Relaxed structures from a DFT study of one Ti atom on free-standing graphene with a 21.8° tilt boundary of pentagons and heptagons

They can include metastable forms and reference structures, such as a clean host or a free molecule. Learned potentials proposed many of the starting structures, and made any amorphous part.

A slab (C96Ti), relaxed in r2SCAN+rVV10:
97
Lattice="13.051 0 0 0 19.346 0 0 0 14" pbc="T T F"
C 2.893 0.013 6.067
C 3.749 18.243 6.081
C 1.485 0.018 6.163
C 5.099 0.722 6.202
C 3.75 1.115 6.163
C 1.84 16.809 6.212
C 3.257 16.954 6.174
C 0.935 17.968 6.244
C 5.102 18.634 6.181
C 8.026 0.003 6.302
C 9.411 0.001 6.29
C 11.616 0.724 6.281
C 10.267 1.107 6.289
C 0.944 1.399 6.263
C 7.475 1.389 6.318
C 6.087 1.718 6.296
C 12.598 1.717 6.299
C 3.258 2.386 6.264
C 9.781 2.381 6.332
C 1.844 2.528 6.294
C 8.369 2.523 6.35
C 5.611 3.085 6.348
C 4.214 3.415 6.348
C 1.378 15.462 6.332
C 4.219 15.923 6.293
C 5.611 16.261 6.309
C 9.776 16.968 6.344
C 6.086 17.634 6.269
C 12.583 17.63 6.308
C 7.472 17.962 6.314
C 10.26 18.24 6.301
C 11.611 18.623 6.291
C 12.13 3.088 6.35
C 10.736 3.415 6.369
C 1.384 3.872 6.373
C 7.91 3.869 6.397
C 6.527 4.162 6.406
C 13.049 4.163 6.392
C 3.742 4.739 6.421
C 10.265 4.741 6.426
C 2.321 4.941 6.426
C 8.846 4.941 6.438
C 12.586 5.515 6.45
C 4.679 13.534 6.442
C 6.061 13.829 6.438
C 12.584 13.829 6.44
C 2.319 14.399 6.384
C 8.844 14.405 6.437
C 3.743 14.603 6.374
C 10.263 14.605 6.428
C 6.526 15.182 6.385
C 13.045 15.178 6.376
C 7.908 15.478 6.392
C 10.732 15.932 6.377
C 12.123 16.26 6.353
C 8.365 16.825 6.352
C 6.062 5.515 6.459
C 4.678 5.808 6.47
C 11.202 5.809 6.464
C 1.848 6.264 6.49
C 8.373 6.265 6.493
C 0.453 6.591 6.496
C 6.979 6.591 6.502
C 4.219 7.155 6.521
C 10.744 7.156 6.514
C 2.805 7.298 6.54
C 9.33 7.298 6.535
C 6.505 7.962 6.54
C 13.03 7.962 6.537
C 5.113 8.287 6.542
C 11.638 8.288 6.536
C 5.113 11.056 6.534
C 11.637 11.055 6.534
C 6.505 11.382 6.535
C 13.03 11.381 6.53
C 2.806 12.044 6.522
C 9.329 12.046 6.534
C 4.22 12.188 6.502
C 10.743 12.189 6.513
C 0.452 12.752 6.481
C 6.979 12.753 6.493
C 1.846 13.077 6.466
C 8.372 13.081 6.49
C 11.2 13.536 6.463
C 2.32 8.568 6.591
C 8.845 8.569 6.584
C 0.967 8.955 6.579
C 7.491 8.955 6.577
C 3.172 9.671 6.598
C 4.558 9.672 6.564
C 9.696 9.672 6.592
C 11.083 9.673 6.56
C 0.966 10.389 6.575
C 7.491 10.389 6.577
C 2.32 10.775 6.584
C 8.844 10.776 6.584
Ti 2.409 18.201 7.933

A slab (C96Ti), relaxed in r2SCAN+rVV10:
97
Lattice="13.051 0 0 0 19.346 0 0 0 14" pbc="T T F"
C 10.254 1.114 5.981
C 9.4 0 6.135
C 11.623 0.721 6.11
C 10.255 18.247 6.311
C 11.616 18.641 6.322
C 7.459 1.379 6.438
C 12.612 1.721 6.376
C 9.777 2.366 6.353
C 2.88 19.344 6.449
C 8.002 19.342 6.366
C 5.078 0.724 6.47
C 3.734 1.106 6.467
C 0.94 1.384 6.476
C 6.063 1.709 6.502
C 3.247 2.379 6.538
C 1.838 2.523 6.549
C 8.358 2.508 6.467
C 12.134 3.085 6.477
C 10.733 3.406 6.493
C 8.362 16.829 6.542
C 3.248 16.963 6.547
C 9.768 16.97 6.511
C 6.067 17.637 6.532
C 12.613 17.632 6.497
C 0.942 17.958 6.505
C 7.466 17.971 6.491
C 3.735 18.236 6.472
C 5.08 18.617 6.476
C 1.499 19.343 6.458
C 5.596 3.083 6.576
C 4.203 3.411 6.599
C 1.38 3.867 6.612
C 7.904 3.856 6.599
C 6.517 4.154 6.636
C 13.047 4.161 6.607
C 10.262 4.725 6.641
C 7.903 15.483 6.647
C 4.205 15.933 6.617
C 10.726 15.946 6.617
C 5.598 16.262 6.603
C 12.13 16.274 6.6
C 1.839 16.82 6.569
C 3.733 4.738 6.678
C 2.316 4.939 6.684
C 8.839 4.928 6.664
C 6.055 5.508 6.715
C 12.581 5.512 6.7
C 4.671 5.805 6.733
C 11.197 5.8 6.72
C 6.055 13.834 6.738
C 2.316 14.406 6.714
C 8.839 14.413 6.718
C 3.733 14.607 6.698
C 10.259 14.618 6.712
C 6.517 15.187 6.666
C 13.044 15.191 6.678
C 1.377 15.479 6.654
C 1.842 6.263 6.761
C 8.368 6.254 6.758
C 0.447 6.589 6.77
C 6.973 6.584 6.772
C 10.739 7.147 6.797
C 4.212 7.152 6.798
C 2.798 7.296 6.822
C 9.324 7.291 6.822
C 6.5 7.957 6.827
C 13.024 7.96 6.829
C 5.106 8.286 6.829
C 11.631 8.283 6.832
C 5.106 11.057 6.838
C 11.631 11.06 6.847
C 6.499 11.383 6.839
C 13.024 11.386 6.846
C 2.797 12.049 6.839
C 9.323 12.049 6.847
C 4.212 12.191 6.813
C 10.737 12.195 6.826
C 0.445 12.759 6.801
C 6.973 12.757 6.794
C 1.841 13.083 6.788
C 8.367 13.085 6.791
C 4.67 13.538 6.752
C 11.195 13.545 6.77
C 12.579 13.837 6.753
C 2.312 8.567 6.887
C 8.84 8.562 6.889
C 0.96 8.954 6.881
C 7.487 8.95 6.879
C 3.164 9.672 6.901
C 4.551 9.671 6.863
C 9.691 9.67 6.905
C 11.077 9.671 6.869
C 0.96 10.391 6.887
C 7.486 10.388 6.885
C 2.312 10.777 6.896
C 8.839 10.776 6.899
Ti 10.585 0.485 8.019

A slab (C96Ti), relaxed in r2SCAN+rVV10:
97
Lattice="13.051 0 0 0 19.346 0 0 0 14" pbc="T T F"
C 11.605 0.722 6.191
C 11.605 18.623 6.193
C 1.518 0 6.273
C 2.914 0 6.325
C 9.397 0 6.274
C 10.238 1.107 6.264
C 0.954 1.388 6.325
C 12.606 1.72 6.286
C 12.606 17.626 6.288
C 0.954 17.957 6.326
C 10.238 18.238 6.266
C 8.007 0 6.374
C 5.096 0.724 6.39
C 3.75 1.107 6.36
C 7.468 1.382 6.422
C 6.075 1.714 6.437
C 3.259 2.385 6.415
C 9.771 2.375 6.375
C 1.859 2.54 6.42
C 8.36 2.518 6.435
C 12.126 3.095 6.413
C 10.736 3.413 6.434
C 10.736 15.932 6.438
C 12.126 16.25 6.416
C 1.859 16.806 6.423
C 8.36 16.827 6.438
C 3.259 16.96 6.418
C 9.771 16.97 6.378
C 6.075 17.632 6.439
C 7.468 17.963 6.424
C 3.75 18.239 6.361
C 5.096 18.622 6.391
C 5.606 3.088 6.478
C 4.213 3.417 6.478
C 1.39 3.87 6.479
C 7.906 3.867 6.503
C 6.523 4.162 6.523
C 13.048 4.164 6.484
C 3.74 4.742 6.536
C 10.266 4.737 6.519
C 2.324 4.944 6.536
C 8.843 4.938 6.541
C 12.586 5.513 6.55
C 2.324 14.402 6.54
C 8.843 14.407 6.545
C 3.74 14.604 6.539
C 10.266 14.609 6.523
C 6.523 15.184 6.526
C 13.048 15.181 6.488
C 1.39 15.475 6.482
C 7.906 15.479 6.507
C 4.213 15.928 6.481
C 5.606 16.258 6.481
C 6.06 5.516 6.573
C 4.678 5.811 6.583
C 11.203 5.806 6.565
C 1.847 6.267 6.597
C 8.373 6.262 6.602
C 0.454 6.593 6.601
C 6.978 6.592 6.613
C 4.219 7.156 6.631
C 10.745 7.155 6.62
C 2.804 7.3 6.646
C 9.331 7.298 6.642
C 13.032 7.961 6.643
C 11.638 8.287 6.643
C 11.638 11.058 6.644
C 13.032 11.384 6.645
C 2.805 12.046 6.649
C 9.331 12.047 6.645
C 4.219 12.189 6.633
C 10.745 12.19 6.623
C 0.454 12.753 6.604
C 6.978 12.754 6.616
C 1.847 13.079 6.6
C 8.373 13.083 6.605
C 4.678 13.534 6.586
C 11.203 13.539 6.568
C 6.06 13.829 6.577
C 12.586 13.832 6.553
C 6.505 7.962 6.652
C 5.113 8.288 6.654
C 2.319 8.569 6.696
C 8.846 8.569 6.692
C 0.967 8.955 6.685
C 7.492 8.957 6.687
C 3.172 9.673 6.707
C 4.557 9.673 6.678
C 9.698 9.673 6.699
C 11.085 9.673 6.668
C 0.967 10.39 6.686
C 7.492 10.388 6.688
C 2.319 10.776 6.698
C 8.846 10.777 6.694
C 5.113 11.057 6.655
C 6.505 11.383 6.654
Ti 12.954 0.001 7.809

A slab (C96), relaxed in r2SCAN+rVV10:
96
Lattice="13.051 0 0 0 19.346 0 0 0 14" pbc="T T F"
C 1.502 0 6.9
C 2.889 0 6.882
C 8.027 0 6.899
C 9.414 0 6.869
C 5.094 0.718 6.897
C 11.619 0.718 6.879
C 3.74 1.105 6.89
C 10.265 1.105 6.874
C 0.948 1.385 6.917
C 7.473 1.385 6.921
C 6.08 1.711 6.925
C 12.605 1.711 6.913
C 3.255 2.375 6.927
C 9.78 2.375 6.918
C 1.84 2.519 6.939
C 8.366 2.518 6.936
C 12.131 3.084 6.947
C 12.131 16.262 6.948
C 1.84 16.828 6.939
C 8.366 16.828 6.937
C 3.255 16.971 6.928
C 9.78 16.971 6.919
C 6.08 17.635 6.926
C 12.605 17.635 6.914
C 0.948 17.961 6.918
C 7.473 17.961 6.921
C 3.74 18.241 6.891
C 10.265 18.241 6.875
C 5.094 18.628 6.897
C 11.619 18.628 6.879
C 5.606 3.083 6.956
C 4.212 3.411 6.962
C 10.737 3.411 6.953
C 1.381 3.866 6.976
C 7.907 3.866 6.977
C 6.523 4.159 6.988
C 13.049 4.159 6.982
C 3.739 4.736 7.004
C 10.265 4.736 6.999
C 2.317 4.937 7.009
C 8.842 4.937 7.007
C 6.059 5.514 7.027
C 12.584 5.514 7.022
C 4.675 5.806 7.036
C 11.201 5.807 7.031
C 4.675 13.54 7.037
C 11.201 13.54 7.032
C 6.059 13.832 7.028
C 12.584 13.832 7.023
C 2.317 14.409 7.01
C 8.843 14.409 7.008
C 3.739 14.611 7.005
C 10.265 14.611 7
C 6.523 15.187 6.989
C 13.049 15.187 6.983
C 1.381 15.48 6.977
C 7.907 15.48 6.978
C 4.212 15.935 6.963
C 10.737 15.935 6.954
C 5.606 16.262 6.957
C 1.845 6.262 7.051
C 8.37 6.262 7.051
C 0.451 6.589 7.056
C 6.977 6.589 7.058
C 4.216 7.155 7.073
C 10.742 7.155 7.069
C 2.802 7.298 7.086
C 9.327 7.298 7.085
C 6.502 7.962 7.089
C 13.028 7.962 7.087
C 5.109 8.288 7.09
C 11.635 8.288 7.087
C 2.316 8.568 7.124
C 8.842 8.568 7.123
C 0.963 8.955 7.117
C 7.488 8.955 7.118
C 3.168 9.673 7.131
C 4.555 9.673 7.109
C 9.694 9.673 7.129
C 11.08 9.673 7.106
C 0.963 10.391 7.117
C 7.488 10.391 7.118
C 2.316 10.778 7.124
C 8.842 10.778 7.123
C 5.109 11.058 7.091
C 11.635 11.058 7.088
C 6.502 11.384 7.09
C 13.028 11.384 7.087
C 2.802 12.048 7.087
C 9.327 12.048 7.085
C 4.216 12.192 7.073
C 10.742 12.192 7.07
C 0.451 12.757 7.057
C 6.977 12.757 7.059
C 1.845 13.084 7.052
C 8.37 13.084 7.052
